Relaxed structures: Fm-3m Au(100) on Fd-3m ZnGa2O4(110)

6 cells of Au(100) on 1 of ZnGa2O4(110), with [011] along [1-10]; the film is strained by +1.2% and −4.6% in the plane and +2.5% along its normal. The learned potential PET-MAD placed the film on the substrate, for up to three pairs of terminations. DFT then relaxed up to 6 Å on each side of the interface, with the rest of the substrate held and the rest of the film rigid, and the same atoms of each slab alone.

The interface (Au36Ga28O56Zn14), relaxed in r2SCAN+rVV10:
134
Lattice="5.8848 0 0 0 8.3223 0 0 0 48" pbc="T T F"
O 2.953 4.869 7.414
O 2.944 1.288 7.795
Ga 2.947 3.179 7.837
Zn 2.944 6.181 8.808
O 1.428 7.407 9.118
O 4.459 7.407 9.119
Ga 1.605 0.915 9.196
Ga 4.281 0.913 9.199
O 1.551 2.928 9.164
O 4.336 2.924 9.169
Zn 0 3.943 9.421
O 0.002 0.962 10.303
Ga 0.002 7.223 10.376
O 2.943 1.165 10.568
Ga 2.942 3.124 10.649
O 2.942 5.07 10.679
O 0.001 5.299 10.692
Zn 0 2.032 12.014
Ga 1.485 5.237 12.032
Ga 4.399 5.237 12.031
O 1.31 7.183 12.016
O 4.574 7.184 12.017
O 1.576 3.222 12.05
O 4.307 3.221 12.051
Zn 2.942 8.228 12.09
O 2.942 5.106 13.361
O 0 5.296 13.361
Ga 2.942 3.121 13.495
Ga 0 7.282 13.495
O 0 0.945 13.629
O 2.942 1.135 13.629
Ga 1.471 1.04 14.966
Ga 4.414 1.04 14.966
O 1.605 3.026 14.966
O 4.279 3.026 14.966
Zn 0 4.161 14.966
Zn 2.942 6.242 14.966
O 1.337 7.377 14.966
O 4.548 7.377 14.966
O 0 0.945 16.303
O 2.942 1.135 16.303
Ga 2.942 3.121 16.437
Ga 0 7.282 16.437
O 2.942 5.106 16.572
O 0 5.296 16.572
Zn 2.942 0 17.909
Zn 0 2.081 17.909
O 1.605 3.216 17.909
O 4.279 3.216 17.909
Ga 1.471 5.202 17.909
Ga 4.414 5.202 17.909
O 1.337 7.187 17.909
O 4.548 7.187 17.909
O 2.942 5.106 19.245
O 0 5.296 19.245
Ga 2.942 3.121 19.38
Ga 0 7.282 19.38
O 0 0.945 19.514
O 2.942 1.135 19.514
Ga 1.471 1.04 20.851
Ga 4.414 1.04 20.851
O 1.605 3.026 20.851
O 4.279 3.026 20.851
Zn 0 4.161 20.851
Zn 2.942 6.242 20.851
O 1.337 7.377 20.851
O 4.548 7.377 20.851
O 0 0.945 22.188
O 2.942 1.135 22.188
Ga 2.942 3.121 22.322
Ga 0 7.282 22.322
O 2.942 5.106 22.456
O 0 5.296 22.456
Zn 2.942 8.242 23.727
Zn 0 2.063 23.79
O 1.589 3.228 23.779
O 4.295 3.228 23.78
Ga 1.476 5.221 23.78
Ga 4.408 5.221 23.78
O 1.311 7.177 23.795
O 4.573 7.177 23.794
O 2.942 5.093 25.121
O -0.001 5.264 25.136
O 2.941 1.181 25.234
Ga 2.942 3.144 25.219
Ga 5.884 7.209 25.397
O 5.883 1.01 25.504
Zn 5.883 3.943 26.492
Ga 1.588 0.922 26.594
Ga 4.295 0.923 26.594
O 1.394 7.406 26.649
O 4.488 7.406 26.649
O 1.597 2.967 26.717
O 4.284 2.969 26.719
Zn 2.941 6.256 26.803
O 2.942 1.125 27.938
Ga 2.939 3.14 28.149
O 2.937 5.022 28.287
Au 1.375 5.524 29.957
Au 4.492 5.524 29.959
Au 1.435 8.29 30.015
Au 4.42 8.29 30.015
Au 1.399 2.73 30.169
Au 4.468 2.731 30.173
Au 5.872 6.849 32.045
Au 2.93 6.862 32.05
Au 2.931 1.301 32.144
Au 2.932 4.121 32.142
Au 5.874 1.292 32.187
Au 5.876 4.115 32.194
Au 1.468 2.693 34.239
Au 4.394 2.693 34.239
Au 1.466 5.483 34.221
Au 4.396 5.483 34.221
Au 1.457 8.223 34.21
Au 4.404 8.223 34.209
Au 2.931 1.302 36.311
Au 5.873 1.302 36.311
Au 2.931 4.077 36.311
Au 5.873 4.077 36.311
Au 2.931 6.851 36.311
Au 5.873 6.851 36.311
Au 1.456 2.682 38.433
Au 4.399 2.682 38.433
Au 1.456 5.456 38.433
Au 4.399 5.456 38.433
Au 1.456 8.23 38.433
Au 4.399 8.23 38.433
Au 2.928 1.296 40.54
Au 5.871 1.296 40.54
Au 2.928 4.07 40.54
Au 5.871 4.07 40.54
Au 2.928 6.844 40.54
Au 5.871 6.844 40.54

The strained slab of Fm-3m Au(100) alone (Au36), relaxed in r2SCAN+rVV10:
36
Lattice="5.8848 0 0 0 8.3223 0 0 0 24" pbc="T T F"
Au 1.452 2.665 6.82
Au 4.395 2.665 6.82
Au 1.452 5.439 6.82
Au 4.395 5.439 6.82
Au 1.452 8.214 6.82
Au 4.395 8.214 6.82
Au 2.923 1.278 8.881
Au 5.866 1.278 8.881
Au 2.923 4.052 8.881
Au 5.866 4.052 8.881
Au 2.923 6.827 8.881
Au 5.866 6.827 8.881
Au 1.452 2.666 10.968
Au 4.394 2.666 10.968
Au 1.452 5.44 10.968
Au 4.394 5.44 10.968
Au 1.452 8.214 10.968
Au 4.394 8.214 10.968
Au 2.923 1.278 13.053
Au 5.865 1.278 13.053
Au 2.923 4.052 13.053
Au 5.865 4.052 13.053
Au 2.923 6.827 13.053
Au 5.865 6.827 13.053
Au 1.449 2.658 15.174
Au 4.391 2.658 15.174
Au 1.449 5.432 15.174
Au 4.391 5.432 15.174
Au 1.449 8.206 15.174
Au 4.391 8.206 15.174
Au 2.921 1.272 17.282
Au 5.863 1.272 17.282
Au 2.921 4.046 17.282
Au 5.863 4.046 17.282
Au 2.921 6.82 17.282
Au 5.863 6.82 17.282
